Relaxed structures: Ba2CuGe3

One point defect at a time was put into Ba2CuGe3: Ge vacancy (site 2 of 2); Ba vacancy (next to 4 Cu and 8 Ge); Ba vacancy (next to 2 Cu and 10 Ge). The perfect cell has 24 atoms. Its lattice was held, and the atoms relaxed.

Ba2CuGe3 (Fmmm), relaxed in r2SCAN:
{"group": "Fmmm", "cell": {"a": 8.598, "b": 10.01, "c": 14.889}, "sites": [["Ba", "8f", 0.25, 0.25, 0.25], ["Ba", "8h", 0, 0.2419, 0], ["Cu", "8i", 0, 0, 0.3334], ["Ge", "8i", 0, 0, 0.1693], ["Ge", "16n", 0.2432, 0, 0.4155]]}

Ba2CuGe3 (Fmmm), relaxed in PBEsol:
{"group": "Fmmm", "cell": {"a": 8.534, "b": 9.813, "c": 14.77}, "sites": [["Ba", "8f", 0.25, 0.25, 0.25], ["Ba", "8h", 0, 0.2425, 0], ["Cu", "8i", 0, 0, 0.3331], ["Ge", "8i", 0, 0, 0.1693], ["Ge", "16n", 0.2426, 0, 0.4153]]}

A neutral Ge vacancy (site 2 of 2) in Ba2CuGe3 (Fmmm), 24-atom cell, relaxed in r2SCAN:
23
Lattice="-8.5977 0 0 0 -5.0048 -7.4447 0 -5.0048 7.4447" pbc="T T T"
Ge -6.399 -5.005 -6.133
Ge -2.213 -5.005 -6.144
Cu -4.27 -5.005 -4.915
Ge -0.042 -5.005 -4.878
Ba -6.463 -7.473 -3.724
Ba -6.463 -2.537 -3.724
Ge -4.293 -5.005 -2.493
Cu -8.57 -5.005 -2.438
Ge -2.079 -5.005 -1.271
Ge -6.471 -5.005 -1.244
Ba -0.023 -7.648 -0.01
Ba -4.26 -7.479 0.016
Ba -4.26 -2.531 0.016
Ba -0.023 -2.362 -0.01
Ge -6.482 -5.005 1.246
Ge -2.019 -5.005 1.239
Ge -4.256 -5.005 2.432
Cu -8.537 -5.005 2.484
Ba -2.14 -7.455 3.743
Ba -2.14 -2.555 3.743
Cu -4.608 -5.005 4.75
Ge -8.548 -5.005 4.902
Ge -6.401 -5.005 6.231

A neutral Ge vacancy (site 2 of 2) in Ba2CuGe3 (Fmmm), 24-atom cell, relaxed in PBEsol:
23
Lattice="-8.5339 0 0 0 -4.9064 -7.3848 0 -4.9064 7.3848" pbc="T T T"
Ge -6.349 -4.906 -6.08
Ge -2.197 -4.906 -6.115
Cu -4.239 -4.906 -4.885
Ge -0.041 -4.906 -4.846
Ba -6.408 -7.333 -3.693
Ba -6.408 -2.48 -3.693
Ge -4.261 -4.906 -2.483
Cu -8.51 -4.906 -2.428
Ge -2.062 -4.906 -1.271
Ge -6.432 -4.906 -1.24
Ba -0.019 -7.479 -0.009
Ba -4.229 -7.336 0.012
Ba -4.229 -2.476 0.012
Ba -0.019 -2.333 -0.009
Ge -6.444 -4.906 1.245
Ge -2.005 -4.906 1.225
Ge -4.227 -4.906 2.416
Cu -8.486 -4.906 2.473
Ba -2.127 -7.301 3.717
Ba -2.127 -2.511 3.717
Cu -4.534 -4.906 4.738
Ge -8.501 -4.906 4.877
Ge -6.356 -4.906 6.182

A neutral Ba vacancy (next to 4 Cu and 8 Ge) in Ba2CuGe3 (Fmmm), 24-atom cell, relaxed in r2SCAN:
{"group": "C222", "cell": {"a": 10.01, "b": 14.889, "c": 8.598}, "sites": [["Ba", "2b", 0, 0.5, 0], ["Ba", "2c", 0, 0.5, 0.5], ["Ba", "2d", 0, 0, 0.5], ["Ba", "8l", 0.0029, 0.2425, 0.7526], ["Cu", "8l", 0.2437, 0.4165, 0.2496], ["Ge", "8l", 0.2444, 0.334, 0.0036], ["Ge", "8l", 0.2457, 0.42, 0.7521], ["Ge", "8l", 0.2473, 0.3346, 0.4971]]}

A neutral Ba vacancy (next to 4 Cu and 8 Ge) in Ba2CuGe3 (Fmmm), 24-atom cell, relaxed in PBEsol:
{"group": "C222", "cell": {"a": 9.813, "b": 14.77, "c": 8.534}, "sites": [["Ba", "2b", 0, 0.5, 0], ["Ba", "2c", 0, 0.5, 0.5], ["Ba", "2d", 0, 0, 0.5], ["Ba", "8l", 0.0022, 0.2432, 0.7521], ["Cu", "8l", 0.2436, 0.4163, 0.2501], ["Ge", "8l", 0.2445, 0.3345, 0.0045], ["Ge", "8l", 0.2463, 0.4206, 0.7523], ["Ge", "8l", 0.2468, 0.3349, 0.4971]]}

A neutral Ba vacancy (next to 2 Cu and 10 Ge) in Ba2CuGe3 (Fmmm), 24-atom cell, relaxed in r2SCAN:
{"group": "Amm2", "cell": {"a": 8.598, "b": 14.889, "c": 10.01}, "sites": [["Ba", "2a", 0, 0, 0.2436], ["Ba", "2a", 0, 0, 0.7525], ["Ba", "2b", 0.5, 0, 0.7467], ["Ba", "8f", 0.2558, 0.2426, 0.2502], ["Cu", "4d", 0, 0.1667, 0.5003], ["Cu", "4e", 0.5, 0.1676, 0.9963], ["Ge", "4d", 0, 0.169, 0.9981], ["Ge", "4e", 0.5, 0.1681, 0.5074], ["Ge", "8f", 0.2458, 0.0838, 0.506], ["Ge", "8f", 0.2564, 0.0834, 0.9927]]}

A neutral Ba vacancy (next to 2 Cu and 10 Ge) in Ba2CuGe3 (Fmmm), 24-atom cell, relaxed in PBEsol:
{"group": "Amm2", "cell": {"a": 8.534, "b": 14.77, "c": 9.813}, "sites": [["Ba", "2a", 0, 0, 0.2442], ["Ba", "2a", 0, 0, 0.7519], ["Ba", "2b", 0.5, 0, 0.7473], ["Ba", "8f", 0.2555, 0.243, 0.2502], ["Cu", "4d", 0, 0.1669, 0.4997], ["Cu", "4e", 0.5, 0.1677, 0.9956], ["Ge", "4d", 0, 0.1693, 0.9976], ["Ge", "4e", 0.5, 0.1686, 0.5087], ["Ge", "8f", 0.2451, 0.0842, 0.5069], ["Ge", "8f", 0.2569, 0.0838, 0.9919]]}
